Relaxed point defects in CoAl2CuPt4 (Amm2)

Each is one defect in a periodic cell, named by the atoms that it adds and removes. Nearby atoms may have rearranged, and its site needn't be the most stable one. Unless it was free, the lattice is the bulk crystal's, which may come from another functional.

One interstitial H atom (Al4Co2Cu2HPt8, net moment 3.6 μB), relaxed in PBEsol with the lattice free:
17
Lattice="-0.0295 0 -5.607 -0.0295 -7.0653 -5.6069 -5.4717 17.6633 13.9879" pbc="T T T"
Pt -1.355 -1.674 -5.588
Pt -1.347 -1.894 -2.785
Pt -1.347 1.876 -2.785
Al -2.685 3.524 -1.25
Pt -1.326 1.657 0.019
Cu -2.731 3.524 1.319
Al -2.694 7.056 1.477
Pt -4.112 8.823 2.806
H -4.354 10.589 3.13
Cu -2.681 7.057 4.132
Co -5.511 10.589 4.328
Pt -4.095 8.73 5.614
Pt -4.095 12.449 5.614
Al -5.496 10.589 6.862
Co -5.483 14.122 7.095
Pt -4.083 12.355 8.413
Al -5.472 14.122 9.74
